Relaxed structures: Y4FeZn3

In Y4FeZn3, one Zn atom in 12 (14-fold site) was replaced by Mg or Ga. All runs used one cell of 32 atoms, in which the atoms and the lattice relaxed.

Y4FeZn3 (P4/mmm), spin-polarized, relaxed in r2SCAN:
{"group": "P4/mmm", "cell": {"a": 3.555, "c": 14.132}, "sites": [["Fe", "1c", 0.5, 0.5, 0], ["Y", "2g", 0, 0, 0.1187], ["Y", "2g", 0, 0, 0.3731], ["Zn", "1d", 0.5, 0.5, 0.5], ["Zn", "2h", 0.5, 0.5, 0.2467]]}

Mg substituting for Zn (14-fold site) in Y4FeZn3 (P4/mmm), 1 in 12, spin-polarized, relaxed in r2SCAN:
{"group": "I4mm", "cell": {"a": 7.121, "c": 28.506}, "sites": [["Fe", "2a", 0, 0, 0.2525], ["Fe", "2a", 0, 0, 0.7454], ["Fe", "4b", 0, 0.5, 0.2488], ["Mg", "2a", 0, 0, 0.3732], ["Y", "8c", 0.2443, 0.2443, 0.939], ["Y", "8c", 0.2454, 0.2454, 0.8079], ["Y", "8c", 0.247, 0.247, 0.1891], ["Y", "8c", 0.2479, 0.2479, 0.564], ["Zn", "2a", 0, 0, 0.0041], ["Zn", "2a", 0, 0, 0.1241], ["Zn", "2a", 0, 0, 0.4972], ["Zn", "2a", 0, 0, 0.6285], ["Zn", "2a", 0, 0, 0.8748], ["Zn", "4b", 0, 0.5, 0.0012], ["Zn", "4b", 0, 0.5, 0.1262], ["Zn", "4b", 0, 0.5, 0.3739]]}

Mg substituting for Zn (14-fold site) in Y4FeZn3 (P4/mmm), 1 in 12, spin-polarized, relaxed in PBEsol:
{"group": "I4mm", "cell": {"a": 6.916, "c": 28.362}, "sites": [["Fe", "2a", 0, 0, 0.2519], ["Fe", "2a", 0, 0, 0.7475], ["Fe", "4b", 0, 0.5, 0.2482], ["Mg", "2a", 0, 0, 0.3715], ["Y", "8c", 0.2445, 0.2445, 0.9385], ["Y", "8c", 0.2452, 0.2452, 0.8044], ["Y", "8c", 0.2478, 0.2478, 0.5644], ["Y", "8c", 0.2491, 0.2491, 0.1926], ["Zn", "2a", 0, 0, 0.0039], ["Zn", "2a", 0, 0, 0.1257], ["Zn", "2a", 0, 0, 0.4978], ["Zn", "2a", 0, 0, 0.6291], ["Zn", "2a", 0, 0, 0.8727], ["Zn", "4b", 0, 0.5, 0.0012], ["Zn", "4b", 0, 0.5, 0.1275], ["Zn", "4b", 0, 0.5, 0.373]]}

Ga substituting for Zn (14-fold site) in Y4FeZn3 (P4/mmm), 1 in 12, spin-polarized, relaxed in r2SCAN:
{"group": "I4mm", "cell": {"a": 7.1, "c": 28.366}, "sites": [["Fe", "2a", 0, 0, 0.2504], ["Fe", "2a", 0, 0, 0.7495], ["Fe", "4b", 0, 0.5, 0.25], ["Ga", "2a", 0, 0, 0.3737], ["Y", "8c", 0.2488, 0.2488, 0.1899], ["Y", "8c", 0.2495, 0.2495, 0.9369], ["Y", "8c", 0.2497, 0.2497, 0.31], ["Y", "8c", 0.2498, 0.2498, 0.0631], ["Zn", "2a", 0, 0, 0.1259], ["Zn", "2a", 0, 0, 0.5008], ["Zn", "2a", 0, 0, 0.6258], ["Zn", "2a", 0, 0, 0.8741], ["Zn", "2a", 0, 0, 0.9999], ["Zn", "4b", 0, 0.5, 0.0001], ["Zn", "4b", 0, 0.5, 0.1262], ["Zn", "4b", 0, 0.5, 0.3738]]}

Ga substituting for Zn (14-fold site) in Y4FeZn3 (P4/mmm), 1 in 12, spin-polarized, relaxed in PBEsol:
{"group": "I4mm", "cell": {"a": 6.916, "c": 28.088}, "sites": [["Fe", "2a", 0, 0, 0.2503], ["Fe", "2a", 0, 0, 0.7496], ["Fe", "4b", 0, 0.5, 0.2502], ["Ga", "2a", 0, 0, 0.3725], ["Y", "8c", 0.2495, 0.2495, 0.8068], ["Y", "8c", 0.2498, 0.2498, 0.9359], ["Y", "8c", 0.2498, 0.2498, 0.5638], ["Y", "8c", 0.25, 0.25, 0.6934], ["Zn", "2a", 0, 0, 0.1274], ["Zn", "2a", 0, 0, 0.5004], ["Zn", "2a", 0, 0, 0.6277], ["Zn", "2a", 0, 0, 0.8725], ["Zn", "2a", 0, 0, 0.9997], ["Zn", "4b", 0, 0.5, 0], ["Zn", "4b", 0, 0.5, 0.1276], ["Zn", "4b", 0, 0.5, 0.3723]]}
